Relaxed structures: LaPt4Al3

In LaPt4Al3, one Al atom in 21 (8-fold site) was replaced by Zn or Sn. All runs used one cell of 56 atoms, in which the atoms and the lattice relaxed.

LaPt4Al3 (R-3m), relaxed in PBEsol (our DFT code):
{"group": "R-3m", "cell": {"a": 4.264, "c": 26.505}, "sites": [["Al", "3b", 0, 0, 0.5], ["Al", "6c", 0, 0, 0.2391], ["La", "3a", 0, 0, 0], ["Pt", "6c", 0, 0, 0.1365], ["Pt", "6c", 0, 0, 0.406]]}

LaPt4Al3 (R-3m), relaxed in SOGGA (VASP):
{"group": "R-3m", "cell": {"a": 4.256, "c": 26.328}, "sites": [["Al", "3b", 0, 0, 0.5], ["Al", "6c", 0, 0, 0.2392], ["La", "3a", 0, 0, 0], ["Pt", "6c", 0, 0, 0.1362], ["Pt", "6c", 0, 0, 0.4058]]}

LaPt4Al3 (R-3m), relaxed in HSE06 (our DFT code):
{"group": "R-3m", "cell": {"a": 4.268, "c": 26.855}, "sites": [["Al", "3b", 0, 0, 0.5], ["Al", "6c", 0, 0, 0.2388], ["La", "3a", 0, 0, 0], ["Pt", "6c", 0, 0, 0.1372], ["Pt", "6c", 0, 0, 0.4075]]}

Zn substituting for Al (8-fold site) in LaPt4Al3 (R-3m), 1 in 21, relaxed in r2SCAN (our DFT code):
{"group": "R-3", "cell": {"a": 11.296, "c": 26.909}, "sites": [["Al", "6c", 0, 0, 0.2621], ["Al", "18f", 0.0466, 0.8085, 0.4044], ["Al", "18f", 0.0472, 0.81, 0.9294], ["Al", "18f", 0.0478, 0.8096, 0.6666], ["La", "3b", 0, 0, 0.5], ["La", "18f", 0.0476, 0.8103, 0.1665], ["Pt", "6c", 0, 0, 0.094], ["Pt", "6c", 0, 0, 0.3628], ["Pt", "18f", 0.0465, 0.809, 0.5735], ["Pt", "18f", 0.0481, 0.808, 0.03], ["Pt", "18f", 0.0482, 0.81, 0.3035], ["Pt", "18f", 0.0482, 0.81, 0.7598], ["Zn", "3a", 0, 0, 0]]}

Zn substituting for Al (8-fold site) in LaPt4Al3 (R-3m), 1 in 21, relaxed in PBEsol (our DFT code):
{"group": "R-3", "cell": {"a": 11.277, "c": 26.507}, "sites": [["Al", "6c", 0, 0, 0.2391], ["Al", "18f", 0.0466, 0.2381, 0.9056], ["Al", "18f", 0.0472, 0.2371, 0.4282], ["Al", "18f", 0.0478, 0.2382, 0.1666], ["La", "3a", 0, 0, 0], ["La", "18f", 0.0475, 0.2372, 0.6665], ["Pt", "6c", 0, 0, 0.1366], ["Pt", "6c", 0, 0, 0.4051], ["Pt", "18f", 0.0465, 0.2376, 0.0726], ["Pt", "18f", 0.0481, 0.2398, 0.5306], ["Pt", "18f", 0.0481, 0.2382, 0.8029], ["Pt", "18f", 0.0483, 0.2383, 0.2607], ["Zn", "3b", 0, 0, 0.5]]}

Zn substituting for Al (8-fold site) in LaPt4Al3 (R-3m), 1 in 21, relaxed in SOGGA (VASP):
{"group": "R-3", "cell": {"a": 11.253, "c": 26.334}, "sites": [["Al", "6c", 0, 0, 0.2392], ["Al", "18f", 0.0467, 0.2381, 0.9057], ["Al", "18f", 0.0473, 0.2372, 0.4281], ["Al", "18f", 0.0478, 0.2382, 0.1666], ["La", "3a", 0, 0, 0], ["La", "18f", 0.0475, 0.2372, 0.6665], ["Pt", "6c", 0, 0, 0.1363], ["Pt", "6c", 0, 0, 0.4049], ["Pt", "18f", 0.0466, 0.2377, 0.0724], ["Pt", "18f", 0.048, 0.2397, 0.5309], ["Pt", "18f", 0.0481, 0.2382, 0.8027], ["Pt", "18f", 0.0482, 0.2382, 0.2609], ["Zn", "3b", 0, 0, 0.5]]}

Zn substituting for Al (8-fold site) in LaPt4Al3 (R-3m), 1 in 21, relaxed in HSE06 (our DFT code):
{"group": "R-3", "cell": {"a": 11.292, "c": 26.853}, "sites": [["Al", "6c", 0, 0, 0.2612], ["Al", "18f", 0.0467, 0.8086, 0.4053], ["Al", "18f", 0.0472, 0.8103, 0.9286], ["Al", "18f", 0.0477, 0.8096, 0.6666], ["La", "3b", 0, 0, 0.5], ["La", "18f", 0.0475, 0.8102, 0.1666], ["Pt", "6c", 0, 0, 0.0938], ["Pt", "6c", 0, 0, 0.3627], ["Pt", "18f", 0.0466, 0.8089, 0.5741], ["Pt", "18f", 0.0482, 0.81, 0.3036], ["Pt", "18f", 0.0482, 0.8076, 0.03], ["Pt", "18f", 0.0483, 0.8101, 0.7592], ["Zn", "3a", 0, 0, 0]]}

Sn substituting for Al (8-fold site) in LaPt4Al3 (R-3m), 1 in 21, relaxed in r2SCAN (our DFT code):
{"group": "R-3", "cell": {"a": 11.331, "c": 27.02}, "sites": [["Al", "6c", 0, 0, 0.2377], ["Al", "18f", 0.0462, 0.2362, 0.1666], ["Al", "18f", 0.0483, 0.2403, 0.4272], ["Al", "18f", 0.0488, 0.2381, 0.9048], ["La", "3a", 0, 0, 0], ["La", "18f", 0.0478, 0.2387, 0.6672], ["Pt", "6c", 0, 0, 0.1367], ["Pt", "6c", 0, 0, 0.403], ["Pt", "18f", 0.0469, 0.2372, 0.2595], ["Pt", "18f", 0.0477, 0.2377, 0.0736], ["Pt", "18f", 0.0477, 0.2378, 0.8036], ["Pt", "18f", 0.0494, 0.2453, 0.5301], ["Sn", "3b", 0, 0, 0.5]]}

Sn substituting for Al (8-fold site) in LaPt4Al3 (R-3m), 1 in 21, relaxed in PBEsol (our DFT code):
{"group": "R-3", "cell": {"a": 11.314, "c": 26.601}, "sites": [["Al", "6c", 0, 0, 0.2391], ["Al", "18f", 0.0461, 0.2363, 0.1666], ["Al", "18f", 0.0482, 0.2399, 0.426], ["Al", "18f", 0.0488, 0.2381, 0.9061], ["La", "3a", 0, 0, 0], ["La", "18f", 0.0478, 0.2389, 0.6672], ["Pt", "6c", 0, 0, 0.1361], ["Pt", "6c", 0, 0, 0.4018], ["Pt", "18f", 0.0469, 0.2373, 0.2604], ["Pt", "18f", 0.0476, 0.2378, 0.803], ["Pt", "18f", 0.0478, 0.2377, 0.0727], ["Pt", "18f", 0.0494, 0.2454, 0.5308], ["Sn", "3b", 0, 0, 0.5]]}

Sn substituting for Al (8-fold site) in LaPt4Al3 (R-3m), 1 in 21, relaxed in SOGGA (VASP):
{"group": "R-3", "cell": {"a": 11.291, "c": 26.422}, "sites": [["Al", "6c", 0, 0, 0.2392], ["Al", "18f", 0.0461, 0.2363, 0.1666], ["Al", "18f", 0.0482, 0.2397, 0.426], ["Al", "18f", 0.0489, 0.2381, 0.9062], ["La", "3a", 0, 0, 0], ["La", "18f", 0.0477, 0.2391, 0.6672], ["Pt", "6c", 0, 0, 0.1358], ["Pt", "6c", 0, 0, 0.4016], ["Pt", "18f", 0.0469, 0.2373, 0.2606], ["Pt", "18f", 0.0475, 0.2378, 0.8027], ["Pt", "18f", 0.0479, 0.2378, 0.0725], ["Pt", "18f", 0.0493, 0.2452, 0.531], ["Sn", "3b", 0, 0, 0.5]]}

Sn substituting for Al (8-fold site) in LaPt4Al3 (R-3m), 1 in 21, relaxed in HSE06 (our DFT code):
{"group": "R-3", "cell": {"a": 11.323, "c": 26.971}, "sites": [["Al", "6c", 0, 0, 0.2386], ["Al", "18f", 0.0462, 0.2363, 0.1666], ["Al", "18f", 0.0483, 0.2403, 0.4261], ["Al", "18f", 0.0486, 0.2381, 0.9057], ["La", "3a", 0, 0, 0], ["La", "18f", 0.0479, 0.2388, 0.6673], ["Pt", "6c", 0, 0, 0.1367], ["Pt", "6c", 0, 0, 0.4035], ["Pt", "18f", 0.0468, 0.2372, 0.2589], ["Pt", "18f", 0.0476, 0.2376, 0.0742], ["Pt", "18f", 0.0477, 0.2377, 0.8037], ["Pt", "18f", 0.0494, 0.2452, 0.53], ["Sn", "3b", 0, 0, 0.5]]}
